Relaxed structures from a DFT study of the reaction Si-H + H2O → Si-OH + H2 of one molecule with one Si-H bond in hydrogenated amorphous silicon carbonitride (SiCN:H) with 39% H (modelled as Si36N22C28H54)

They can include metastable forms, forms that only their symmetry keeps from distorting, and reference structures, such as a clean host or a free molecule. Many lattices were held, and may come from another functional. Learned potentials proposed many of the starting structures, and made any amorphous part.

A cell of the film after the gas was taken out (28 C, 54 H, 22 N and 36 Si atoms), relaxed in r2SCAN+rVV10:
140
Lattice="11.5693 0.2679 -0.4327 0.2692 11.4984 0.0281 -0.4302 0.0328 11.6362" pbc="T T T"
C 7.828 11.059 0.008
Si 8.772 0.975 0.207
H 8.226 3.389 0.175
C 5.329 6.882 0.226
N 4.915 2.974 0.288
H 0.353 3.447 0.461
H 0.437 5.348 0.485
H 11.373 8.445 0.617
H 3.517 9.727 0.599
C 0.14 2.402 0.673
Si 3.368 3.663 0.842
C 7.969 2.584 0.883
H 10.975 2.693 1.043
Si 3.629 6.774 0.975
H 6.099 6.791 0.999
C 0.687 8.827 1.022
H 4.739 10.806 0.972
C 5.006 0.242 1.133
Si 1.721 1.493 1.085
Si 0.305 10.657 1.09
C 10.124 0.279 1.448
Si 6.23 3.067 1.452
Si 6.933 11.011 1.709
N 1.74 11.404 1.739
H 10.666 1.173 1.787
H 8.537 2.836 1.798
H 6.384 4.498 1.832
C 3.315 5.18 1.86
C 2.858 2.389 2.167
H 4.017 8.898 2.205
H 11.517 6.843 2.313
C 3.421 7.996 2.391
Si 4.266 1.229 2.501
H 4.231 5.029 2.458
Si 1.608 8.413 2.606
N 6.231 9.76 2.746
N 7.743 0.347 2.859
N 5.673 2.195 2.873
H 6.823 8.971 3.01
Si 9.638 11.241 3.121
H 9.584 9.752 3.188
Si 2.068 5.444 3.326
C 0.863 6.858 3.276
Si 2.071 11.295 3.418
H 5.583 6.715 3.565
N 1.414 9.739 3.718
Si 2.039 2.619 3.805
N 1.092 4.07 3.805
C 3.873 11.549 3.835
Si 6.827 1.407 3.893
Si 4.25 7.281 3.94
N 0.992 1.223 4.035
Si 5.295 10.343 4.143
H 7.269 3.584 4.172
H 0.587 6.987 4.332
N 3.288 5.876 4.549
N 7.677 2.731 4.555
H 10.717 5.677 4.579
H 1.13 9.455 4.642
N 10.493 11.684 4.689
Si 11.328 1.54 4.798
N 10.451 3.042 4.811
H 5.399 4.375 4.883
C 5.864 0.343 5.064
Si -0.068 4.172 5.142
H 9.497 8.607 5.145
C 4.699 8.763 5.071
C 3.179 2.734 5.341
Si 4.116 1.025 5.366
Si 4.013 4.495 5.404
H 8.538 5.551 5.443
Si 8.911 3.091 5.689
H 3.819 9.06 5.661
H 5.462 8.424 5.79
H 8.301 9.71 5.847
H 6.466 0.182 5.966
C 9.297 9.275 5.99
H 1.491 10.1 6.133
Si 10.616 10.588 6.129
H 0.756 8.477 6.217
C 8.62 4.839 6.271
N 0.888 4.165 6.589
N 0.69 1.402 6.699
H 1.442 5.014 6.722
C 0.753 9.481 6.664
Si 1.858 2.734 6.774
H 7.678 4.871 6.831
N 3.766 0.247 6.854
H 9.419 5.186 6.936
H 9.275 8.664 6.899
H 4.453 10.815 6.911
N 8.484 2.059 7.076
N 4.014 4.903 7.082
H 7.521 2.398 7.218
H 4.099 5.879 7.348
C 10.588 11.46 7.818
H 5.449 2.867 7.865
H 7.137 10.967 7.863
H 2.846 8.604 8.213
Si 0.288 0.797 8.254
Si 8.767 0.884 8.32
Si 4.269 3.69 8.287
Si 1.626 9.463 8.313
Si 3.251 0.739 8.404
C 2.769 2.574 8.387
H 0.694 6.032 8.621
N 7.711 11.293 8.636
H 11.206 4.966 8.684
C 2.009 11.223 8.798
H 10.818 6.65 9.129
H 9.23 8.579 9.082
H 5.534 1.074 9.228
Si 10.865 10.313 9.342
N 0.143 2.126 9.431
C 0.059 5.659 9.43
H 4.603 4.357 9.561
N 0.578 8.845 9.581
C 4.627 0.663 9.678
H 6.615 9.239 9.761
C 9.362 9.326 9.88
H 5.123 11.103 9.905
H 8.473 2.619 9.986
Si 1.739 2.652 9.957
Si 7.732 10.194 10.018
C 8.952 1.631 10.078
Si 10.753 1.792 10.345
H 3.536 9.42 10.545
Si 1.866 11.225 10.628
H 9.623 8.76 10.78
N 1.959 4.031 11.02
Si 1.008 5.49 11.011
C 0.003 11.248 10.993
H 5.051 6.115 11.128
Si 1.327 8.478 11.142
C 2.268 1.337 11.162
C 2.715 9.686 11.221
H 6.572 11.643 11.169
Si 4.105 1.357 11.34
N 1.964 6.889 11.348
H 5.045 7.875 11.354
